Relaxed structures from a DFT study of interstitial F in amorphous Ga2O3

They can include metastable forms and reference structures, such as a clean host or a free molecule. Learned potentials proposed many of the starting structures, and made any amorphous part.

A periodic cell (FGa72O108, charge -1), relaxed in r2SCAN:
181
Lattice="12.9577 0 0 0 12.9577 0 0 0 12.9577" pbc="T T T"
O 3.468 0.512 0.04
Ga 9.17 2.089 0.081
O 8.027 7.154 0.225
O 11.742 12.431 0.211
O 1.501 5.354 0.301
O 10.422 8.905 0.292
O 8.161 3.643 0.425
Ga 8.101 11.896 0.39
O 4.941 10.956 0.62
O 2.102 2.96 0.712
O 10.626 3.108 0.715
O 0.161 7.837 0.664
O 2.934 8.166 0.659
Ga 0.554 12.049 0.673
Ga 9.696 4.798 0.835
O 11.44 5.655 0.846
Ga 3.722 2.137 0.856
Ga 6.386 3.873 0.871
O 5.805 8.296 0.917
O 9.159 0.551 0.961
Ga 1.448 8.793 1.532
O 9.353 11.059 1.519
O 1.101 10.522 1.597
O 6.249 5.496 1.694
Ga 4.324 8.318 1.923
O 6.971 12.218 1.885
Ga 10.59 12.477 1.868
F 6.738 2.386 2.035
Ga 1.507 4.346 1.959
Ga 12.342 6.752 1.982
Ga 8.047 7.068 2.068
Ga 10.387 9.595 2.105
O 0.84 12.869 2.287
Ga 11.389 2.936 2.354
O 9.119 5.568 2.384
Ga 5.451 11.262 2.408
O 4.283 2.457 2.554
O 0.26 3.061 2.614
O 11.644 10.989 2.563
O 11.4 1.112 2.721
O 8.987 8.529 2.771
O 0.738 5.943 2.876
O 11.66 8.185 2.917
O 4.408 9.805 3.018
O 4.14 6.926 3.091
O 4.658 12.793 3.11
Ga 0.559 1.372 3.334
Ga 5.682 1.433 3.324
O 2.805 4.586 3.256
O 1.936 8.4 3.319
Ga 0.417 11.226 3.293
Ga 5.693 5.977 3.392
Ga 7.985 12.288 3.425
O 7.162 7.035 3.704
O 10.615 3.638 3.775
Ga 2.364 6.449 3.753
O 9.745 12.435 3.777
O 7.34 0.953 4.125
O 6.923 10.95 4.112
O 2.177 11.367 4.095
O 2.231 1.477 4.196
Ga 3.385 3.04 4.194
Ga 9.373 4.86 4.159
Ga 2.955 9.7 4.183
Ga 3.225 12.872 4.286
Ga 10.861 0.714 4.512
O 7.9 3.842 4.649
Ga 8.78 7.977 4.569
Ga 11.829 8.686 4.66
O 12.688 0.467 4.833
O 5.295 4.932 4.825
O 0.006 10.14 4.813
O 4.921 2.05 4.949
O 9.763 6.439 5.055
O 10.136 9.326 5.066
Ga 8.259 2.105 5.262
O 2.627 6.662 5.565
O 9.94 1.615 5.799
O 2.924 3.814 5.837
Ga 7.305 10.613 5.834
O 7.741 8.653 5.907
O 3.604 9.56 5.876
O 4.128 12.604 5.88
Ga 6.517 4.072 5.986
Ga 3.964 5.445 6.1
O 11.954 7.697 6.182
O 12.793 2.844 6.275
Ga 5.56 1.016 6.408
Ga 0.436 1.035 6.519
O 6.983 2.331 6.603
O 10.225 4.337 6.575
Ga 11.009 6.045 6.576
Ga 0.482 10.518 6.579
Ga 4.496 10.999 6.678
O 6.656 12.51 6.731
O 4.831 7.097 6.789
Ga 10.164 9.909 6.8
O 8.82 11.176 6.758
Ga 6.312 8.136 6.918
O 1.214 12.147 6.887
O 1.362 8.962 7.016
O 5.969 9.996 6.965
O 12.826 5.604 7.084
Ga 3.17 8.098 7.07
Ga 11.045 2.666 7.189
O 7.334 5.139 7.262
O 11.694 10.862 7.305
O 2.057 1.534 7.378
O 4.901 4.247 7.352
Ga 0.466 7.34 7.396
Ga 3.362 2.952 7.451
O 11.889 0.86 7.631
Ga 0.562 3.992 7.561
O 4.576 1.537 7.954
Ga 7.939 12.318 8.029
Ga 9.025 4.697 8.094
Ga 2.517 12.836 8.06
O 2.196 6.908 8.231
O 9.833 8.943 8.305
O 3.833 11.551 8.3
O 2.22 4.148 8.407
O 10.211 6.214 8.35
Ga 11.307 12.317 8.423
O 9.58 2.852 8.45
O 6.942 7.957 8.677
O 12.283 3.31 8.789
Ga 6.133 4.683 8.773
O 4.167 8.745 8.807
O 9.562 12.931 8.834
O 12.579 7.966 8.972
Ga 8.26 9.141 9.268
O 7.104 0.567 9.442
O 7.634 10.883 9.356
Ga 2.787 5.649 9.496
Ga 10.742 7.618 9.454
Ga 5.452 1.486 9.618
O 7.869 4.772 9.606
O 4.803 5.886 9.602
Ga 5.378 7.658 9.671
Ga 3.72 10.309 9.66
O 1.712 12.708 9.702
Ga 9.466 1.64 9.767
O 1.902 9.968 9.777
O 5.534 3.305 10.001
O 11.936 11.77 10.109
Ga 1.001 8.364 10.151
Ga 12.577 2.536 10.386
Ga 0.746 11.238 10.537
O 9.231 8.355 10.637
O 4.271 0.522 10.652
Ga 7.605 12.169 10.686
O 11.128 1.4 10.765
O 2.056 7.004 10.85
O 2.951 4.418 10.962
O 4.741 10.704 11.116
O 1.276 2.086 11.151
O 11.606 7.076 11.17
Ga 2.417 0.612 11.255
O 8.627 2.362 11.255
Ga 8.172 4.259 11.321
O 5.931 8.08 11.349
Ga 4.784 4.404 11.448
O 0.073 9.526 11.371
O 12.736 4.096 11.471
Ga 11 12.608 11.504
O 9.222 12.181 11.598
O 9.759 5.058 11.898
Ga 11.581 5.409 11.926
O 6.573 5.032 11.967
Ga 1.576 3.787 12.067
O 1.399 12.108 12.054
Ga 4.816 12.347 12.225
O 6.672 12.656 12.168
Ga 11.939 8.48 12.348
Ga 8.766 8.672 12.389
Ga 5.752 9.655 12.45
O 4.377 5.998 12.539
O 7.595 10.116 12.459
Ga 2.667 6.608 12.573
Ga 6.114 6.736 12.766
O 4.996 3.125 12.868

A periodic cell (FGa72O108, charge -1), relaxed in HSE06:
181
Lattice="12.9577 0 0 0 12.9577 0 0 0 12.9577" pbc="T T T"
O 3.48 0.519 0.021
Ga 9.167 2.092 0.095
O 8.016 7.177 0.23
O 11.734 12.429 0.218
O 1.519 5.354 0.299
O 10.417 8.905 0.294
O 8.158 3.641 0.422
Ga 8.104 11.891 0.384
O 4.939 10.957 0.604
O 2.115 2.968 0.699
O 10.61 3.108 0.75
O 0.149 7.835 0.678
O 2.926 8.158 0.654
Ga 0.538 12.039 0.684
Ga 3.727 2.14 0.843
Ga 9.698 4.795 0.848
Ga 6.386 3.889 0.859
O 11.438 5.657 0.854
O 5.787 8.3 0.897
O 9.157 0.548 0.957
Ga 1.448 8.784 1.527
O 9.36 11.06 1.51
O 1.087 10.51 1.598
O 6.237 5.502 1.685
Ga 4.317 8.309 1.912
O 6.975 12.194 1.877
Ga 10.584 12.478 1.871
F 6.722 2.408 2.032
Ga 1.519 4.336 1.954
Ga 12.345 6.741 1.997
Ga 8.052 7.092 2.068
Ga 10.386 9.597 2.105
O 0.81 12.852 2.299
Ga 11.406 2.945 2.374
O 9.095 5.58 2.373
Ga 5.446 11.258 2.389
O 4.272 2.43 2.545
O 0.28 3.032 2.595
O 11.639 10.984 2.568
O 11.374 1.124 2.74
O 8.996 8.537 2.786
O 0.754 5.933 2.867
O 11.66 8.171 2.928
O 4.411 9.798 3.002
O 4.14 6.917 3.077
O 4.661 12.78 3.099
Ga 0.566 1.36 3.341
Ga 5.679 1.421 3.311
O 2.81 4.569 3.254
O 1.947 8.393 3.306
Ga 0.415 11.207 3.294
Ga 5.7 5.985 3.383
Ga 7.982 12.285 3.415
Ga 2.374 6.433 3.747
O 7.154 7.058 3.688
O 10.714 3.781 3.756
O 9.741 12.422 3.778
O 7.35 0.962 4.09
Ga 9.383 4.889 4.147
O 6.923 10.967 4.119
O 2.182 11.359 4.086
O 2.238 1.458 4.19
Ga 3.386 3.018 4.184
Ga 2.96 9.694 4.164
Ga 3.238 12.861 4.283
Ga 10.863 0.686 4.518
O 7.934 3.85 4.645
Ga 8.766 7.991 4.583
Ga 11.824 8.676 4.667
O 12.688 0.481 4.84
O 5.328 4.943 4.825
O 0.002 10.132 4.818
O 4.914 2.017 4.93
O 9.736 6.452 5.076
O 10.142 9.313 5.093
Ga 8.255 2.105 5.239
O 2.648 6.642 5.554
O 9.947 1.644 5.758
O 2.957 3.799 5.825
Ga 7.289 10.659 5.845
O 7.715 8.687 5.898
O 3.58 9.543 5.864
O 4.146 12.584 5.867
Ga 6.547 4.088 5.98
Ga 3.988 5.435 6.092
O 11.976 7.663 6.166
O 12.798 2.846 6.302
Ga 5.564 1.013 6.399
Ga 0.429 1.038 6.529
O 6.98 2.34 6.565
O 10.234 4.341 6.595
Ga 11.009 6.043 6.586
Ga 0.468 10.505 6.586
Ga 4.443 10.98 6.674
O 6.7 12.541 6.714
O 4.837 7.111 6.779
Ga 10.153 9.916 6.812
O 8.818 11.179 6.774
Ga 6.295 8.178 6.916
O 1.192 12.136 6.895
O 1.353 8.957 7.032
O 5.946 10.031 6.956
O 12.818 5.6 7.128
Ga 3.162 8.074 7.053
Ga 11.046 2.669 7.184
O 4.909 4.256 7.349
O 7.347 5.122 7.279
O 11.685 10.858 7.319
O 2.061 1.516 7.378
Ga 3.366 2.947 7.44
Ga 0.46 7.334 7.415
O 11.87 0.851 7.616
Ga 0.555 3.991 7.591
O 4.592 1.551 7.938
Ga 7.945 12.33 8.04
Ga 9.034 4.694 8.106
Ga 2.475 12.82 8.078
O 2.201 6.892 8.216
O 9.83 8.938 8.309
O 3.791 11.539 8.294
O 2.228 4.139 8.399
O 10.208 6.217 8.358
Ga 11.305 12.317 8.434
O 9.593 2.849 8.453
O 6.932 7.988 8.668
O 12.294 3.287 8.81
Ga 6.137 4.676 8.773
O 4.16 8.742 8.806
O 9.565 12.941 8.852
O 12.577 7.962 8.987
Ga 8.262 9.148 9.269
O 7.087 0.561 9.441
O 7.649 10.892 9.361
Ga 2.799 5.646 9.484
Ga 10.738 7.617 9.46
Ga 5.442 1.486 9.61
O 7.873 4.755 9.613
O 4.811 5.89 9.593
Ga 5.378 7.662 9.664
Ga 3.711 10.299 9.659
O 1.694 12.705 9.722
Ga 9.499 1.652 9.779
O 1.897 9.966 9.813
O 5.529 3.304 9.999
O 11.934 11.772 10.119
Ga 0.99 8.367 10.169
Ga 12.585 2.535 10.411
O 4.26 0.52 10.639
O 9.231 8.363 10.637
Ga 0.738 11.235 10.561
Ga 7.609 12.181 10.684
O 11.143 1.394 10.78
O 2.053 7.007 10.842
O 2.952 4.43 10.956
O 4.734 10.701 11.108
O 1.287 2.093 11.154
O 11.598 7.07 11.179
Ga 2.413 0.612 11.263
O 8.651 2.365 11.261
Ga 8.179 4.258 11.329
O 5.932 8.083 11.339
Ga 4.787 4.406 11.443
O 0.056 9.521 11.382
O 12.734 4.094 11.489
Ga 10.995 12.604 11.513
O 9.22 12.185 11.6
O 9.761 5.053 11.917
Ga 11.579 5.408 11.94
O 6.577 5.032 11.969
Ga 1.583 3.797 12.063
O 1.383 12.118 12.07
Ga 4.817 12.343 12.209
O 6.669 12.648 12.161
Ga 11.931 8.467 12.359
Ga 8.765 8.679 12.386
Ga 5.753 9.657 12.439
O 4.383 6.005 12.516
O 7.594 10.116 12.457
Ga 2.673 6.606 12.558
Ga 6.115 6.743 12.757
O 4.994 3.139 12.867
